Relaxed structures: P-6m2 TaN(10-10) on Pm-3m LaMg(100)

9 cells of TaN(10-10) on 5 of LaMg(100), with [1-210] along [012]; the film is strained by +2.5% and +0.8% in the plane and −0.4% along its normal. The learned potential PET-MAD placed the film on the substrate, for up to three pairs of terminations. DFT then relaxed up to 6 Å on each side of the interface, with the rest of the substrate held and the rest of the film rigid, and the same atoms of each slab alone.

The interface (15 La, 15 Mg, 45 N and 45 Ta atoms), relaxed in r2SCAN+rVV10:
120
Lattice="3.9634 7.9269 0 -7.9269 3.9634 0 0 0 36" pbc="T T F"
Mg -1.98 1.974 6.518
Mg -5.943 5.938 6.518
Mg -1.979 5.938 6.518
Mg 1.984 5.938 6.518
Mg -1.979 9.901 6.518
La -3.963 3.959 8.492
La 0 3.959 8.492
La -3.963 7.923 8.492
La 0 7.923 8.492
La -3.963 11.886 8.492
Mg -1.979 1.979 10.476
Mg -5.943 5.942 10.476
Mg -1.979 5.942 10.476
Mg 1.984 5.942 10.476
Mg -1.979 9.906 10.476
La -3.962 3.934 12.435
La -7.903 3.971 12.432
La -3.968 7.936 12.414
La -0.013 7.908 12.445
La -0.006 3.972 12.467
Mg -1.999 1.941 14.331
Mg -5.914 5.927 14.342
Mg -2.041 5.973 14.329
Mg 2.053 5.962 14.342
Mg -2.014 9.892 14.392
La -3.937 3.833 16.445
La -0.016 4.006 16.376
La -7.847 4.036 16.501
La -0.072 7.844 16.459
La -3.99 7.984 16.486
N -3.94 9.389 18.648
N -1.219 1.425 18.701
N -3.898 2.784 18.67
N -6.558 4.108 18.658
N 0.042 4.098 18.7
N -2.641 5.376 18.695
N -5.188 6.801 18.694
N 1.321 6.785 18.693
N -1.265 8.042 18.654
Ta -1.936 10.043 19.34
Ta 0.716 2.108 19.392
Ta -1.935 3.433 19.412
Ta -4.57 4.795 19.449
Ta 2.029 4.778 19.4
Ta -0.622 6.084 19.398
Ta 0.735 8.738 19.442
Ta -3.253 7.386 19.463
Ta 3.326 7.394 19.46
N -0.604 2.778 21.105
N -3.257 4.098 21.115
N -5.902 5.428 21.104
N 0.703 5.424 21.104
N -1.927 6.74 21.109
N -4.579 8.072 21.115
N 2.025 8.067 21.125
N -0.621 9.39 21.09
N -3.243 10.701 21.094
Ta 0.052 0.803 21.949
Ta -2.595 2.122 21.946
Ta -5.241 3.434 21.938
Ta 1.369 3.443 21.941
Ta -1.272 4.76 21.943
Ta 2.688 6.08 21.946
Ta 0.044 7.402 21.947
Ta -2.59 8.734 21.939
Ta -3.917 6.083 21.955
N -1.273 1.46 23.627
N -3.915 2.781 23.627
N -6.558 4.102 23.627
N 0.048 4.102 23.627
N -2.594 5.423 23.627
N -5.237 6.745 23.627
N 1.369 6.745 23.627
N -1.273 8.066 23.627
N -3.915 9.387 23.627
Ta 0.707 2.119 24.468
Ta -1.935 3.441 24.468
Ta -4.577 4.762 24.468
Ta 2.029 4.762 24.468
Ta -0.614 6.083 24.468
Ta -3.256 7.404 24.468
Ta 3.35 7.404 24.468
Ta 0.707 8.725 24.468
Ta -1.935 10.046 24.468
N -0.614 2.779 26.142
N -3.257 4.1 26.142
N -5.899 5.421 26.142
N 0.707 5.421 26.142
N -1.936 6.743 26.142
N -4.578 8.064 26.142
N 2.028 8.064 26.142
N -0.614 9.385 26.142
N -3.257 10.706 26.142
Ta 0.051 0.798 26.99
Ta -2.591 2.119 26.99
Ta -5.233 3.44 26.99
Ta 1.372 3.44 26.99
Ta -1.27 4.761 26.99
Ta -3.912 6.082 26.99
Ta 2.694 6.082 26.99
Ta 0.051 7.403 26.99
Ta -2.591 8.725 26.99
N -1.27 1.462 28.677
N -3.912 2.783 28.677
N -6.555 4.104 28.677
N 0.051 4.104 28.677
N -2.591 5.425 28.677
N -5.233 6.746 28.677
N 1.372 6.746 28.677
N -1.27 8.067 28.677
N -3.912 9.389 28.677
Ta 0.712 2.122 29.462
Ta -1.931 3.443 29.462
Ta -4.573 4.764 29.462
Ta 2.033 4.764 29.462
Ta -0.61 6.086 29.462
Ta -3.252 7.407 29.462
Ta 3.354 7.407 29.462
Ta 0.712 8.728 29.462
Ta -1.931 10.049 29.462

The strained slab of P-6m2 TaN(10-10) alone (45 N and 45 Ta atoms), relaxed in r2SCAN+rVV10:
90
Lattice="3.9634 7.9269 0 -7.9269 3.9634 0 0 0 24" pbc="T T F"
N -1.278 1.459 6.668
N -3.92 2.78 6.667
N -6.562 4.102 6.667
N 0.044 4.102 6.667
N -2.599 5.423 6.668
N -5.241 6.744 6.668
N 1.365 6.744 6.667
N -1.278 8.065 6.667
N -3.92 9.386 6.667
Ta 0.704 2.12 7.253
Ta -1.938 3.442 7.253
Ta -4.58 4.763 7.253
Ta 2.025 4.763 7.253
Ta -0.617 6.084 7.253
Ta -3.259 7.405 7.253
Ta 3.346 7.405 7.253
Ta 0.704 8.726 7.253
Ta -1.938 10.047 7.253
N -0.617 2.781 9.011
N -3.26 4.103 9.011
N -5.902 5.424 9.011
N 0.704 5.423 9.011
N -1.938 6.745 9.011
N -4.58 8.066 9.011
N 2.025 8.066 9.011
N -0.617 9.387 9.011
N -3.259 10.708 9.011
Ta 0.043 0.8 9.837
Ta -2.599 2.121 9.837
Ta -5.241 3.442 9.837
Ta 1.365 3.442 9.837
Ta -1.278 4.763 9.837
Ta -3.92 6.084 9.837
Ta 2.686 6.084 9.837
Ta 0.044 7.405 9.837
Ta -2.599 8.726 9.837
N -1.277 1.461 11.523
N -3.92 2.782 11.523
N -6.562 4.104 11.523
N 0.044 4.104 11.523
N -2.599 5.425 11.523
N -5.241 6.746 11.523
N 1.365 6.746 11.523
N -1.277 8.067 11.523
N -3.92 9.388 11.523
Ta 0.703 2.121 12.365
Ta -1.939 3.442 12.365
Ta -4.581 4.763 12.365
Ta 2.024 4.763 12.365
Ta -0.618 6.084 12.365
Ta -3.26 7.405 12.365
Ta 3.345 7.405 12.365
Ta 0.703 8.726 12.365
Ta -1.939 10.048 12.365
N -0.619 2.78 14.039
N -3.261 4.101 14.039
N -5.903 5.423 14.039
N 0.703 5.423 14.039
N -1.94 6.744 14.039
N -4.582 8.065 14.039
N 2.024 8.065 14.039
N -0.619 9.386 14.039
N -3.261 10.707 14.039
Ta 0.047 0.799 14.887
Ta -2.595 2.12 14.887
Ta -5.237 3.441 14.887
Ta 1.368 3.441 14.887
Ta -1.274 4.762 14.887
Ta -3.916 6.083 14.887
Ta 2.689 6.083 14.887
Ta 0.047 7.405 14.887
Ta -2.595 8.726 14.887
N -1.274 1.463 16.573
N -3.917 2.784 16.573
N -6.559 4.105 16.573
N 0.047 4.105 16.573
N -2.595 5.426 16.573
N -5.238 6.747 16.573
N 1.368 6.747 16.573
N -1.274 8.069 16.573
N -3.916 9.39 16.573
Ta 0.707 2.123 17.358
Ta -1.935 3.445 17.358
Ta -4.577 4.766 17.358
Ta 2.028 4.766 17.358
Ta -0.614 6.087 17.358
Ta -3.256 7.408 17.358
Ta 3.35 7.408 17.358
Ta 0.707 8.729 17.358
Ta -1.935 10.05 17.358

The interface (15 La, 15 Mg, 45 N and 45 Ta atoms), relaxed in r2SCAN+rVV10:
120
Lattice="3.9634 7.9269 0 -7.9269 3.9634 0 0 0 35.84" pbc="T T F"
La -3.967 3.962 7.041
La -0.004 3.962 7.041
La -3.967 7.925 7.041
La -0.004 7.925 7.041
La 3.96 7.925 7.041
Mg -1.983 1.981 8.885
Mg -5.947 5.944 8.885
Mg -1.983 5.944 8.885
Mg 1.98 5.944 8.885
Mg -1.983 9.908 8.885
La -3.968 3.964 10.853
La -0.005 3.964 10.853
La -3.968 7.928 10.853
La -0.005 7.928 10.853
La 3.959 7.928 10.853
Mg -1.346 1.787 12.988
Mg -1.998 5.96 13.001
Mg -2.591 10.09 12.96
Mg -5.989 5.9 13.074
Mg 2.049 5.988 13.079
La -3.797 3.484 13.9
La -0.147 8.395 13.915
La -7.9 3.967 15.649
La 0.033 3.439 15.676
La -3.944 8.46 15.674
Mg -5.016 5.525 16.141
Mg 1.109 6.372 16.145
Mg -1.953 5.95 16.271
Mg -2.646 1.505 16.371
Mg -1.264 10.397 16.377
N -1.285 0.688 18.019
N -2.617 11.214 18.02
N -3.933 1.988 18.072
N 0.042 3.319 18.084
N -2.567 4.664 18.092
N -5.252 5.949 18.141
N 1.35 5.952 18.142
N -1.335 7.237 18.093
N -3.944 8.582 18.084
Ta -1.927 2.693 18.823
Ta -4.579 3.974 18.807
Ta -7.226 5.299 18.777
Ta -0.618 5.297 18.817
Ta -3.284 6.604 18.817
Ta -5.915 7.932 18.801
Ta 0.678 7.928 18.807
Ta -1.975 9.207 18.823
Ta -4.602 10.566 18.778
N -0.625 1.985 20.49
N -3.271 3.314 20.495
N -5.915 4.62 20.49
N 0.698 4.629 20.509
N -1.951 5.951 20.521
N -4.6 7.273 20.509
N 2.014 7.282 20.491
N -0.63 8.588 20.495
N -3.276 9.916 20.491
Ta -2.61 1.327 21.333
Ta -5.255 2.648 21.333
Ta -7.896 3.969 21.327
Ta -1.287 3.971 21.341
Ta -3.934 5.29 21.342
Ta -6.575 6.61 21.331
Ta 0.032 6.612 21.342
Ta -2.614 7.93 21.341
Ta -5.254 9.255 21.332
N -1.29 0.667 23.018
N -3.932 1.988 23.018
N -6.574 3.309 23.018
N 0.031 3.309 23.018
N -2.611 4.63 23.018
N -5.253 5.951 23.018
N 1.353 5.951 23.018
N -1.29 7.272 23.018
N -3.932 8.594 23.018
Ta -1.952 2.647 23.859
Ta -4.594 3.969 23.859
Ta -7.236 5.29 23.859
Ta -0.63 5.29 23.859
Ta -3.273 6.611 23.859
Ta -5.915 7.932 23.859
Ta 0.691 7.932 23.859
Ta -1.952 9.253 23.859
Ta -4.594 10.574 23.859
N -0.631 1.986 25.533
N -3.273 3.307 25.533
N -5.916 4.628 25.533
N 0.69 4.628 25.533
N -1.952 5.949 25.533
N -4.594 7.271 25.533
N 2.011 7.271 25.533
N -0.631 8.592 25.533
N -3.273 9.913 25.533
Ta -2.608 1.326 26.381
Ta -5.25 2.647 26.381
Ta -7.892 3.968 26.381
Ta -1.286 3.968 26.381
Ta -3.929 5.289 26.381
Ta -6.571 6.61 26.381
Ta 0.035 6.61 26.381
Ta -2.608 7.931 26.381
Ta -5.25 9.252 26.381
N -1.287 0.668 28.068
N -3.929 1.99 28.068
N -6.571 3.311 28.068
N 0.035 3.311 28.068
N -2.608 4.632 28.068
N -5.25 5.953 28.068
N 1.356 5.953 28.068
N -1.287 7.274 28.068
N -3.929 8.595 28.068
Ta -1.947 2.65 28.853
Ta -4.59 3.971 28.853
Ta -7.232 5.292 28.853
Ta -0.626 5.292 28.853
Ta -3.269 6.614 28.853
Ta -5.911 7.935 28.853
Ta 0.695 7.935 28.853
Ta -1.947 9.256 28.853
Ta -4.59 10.577 28.853
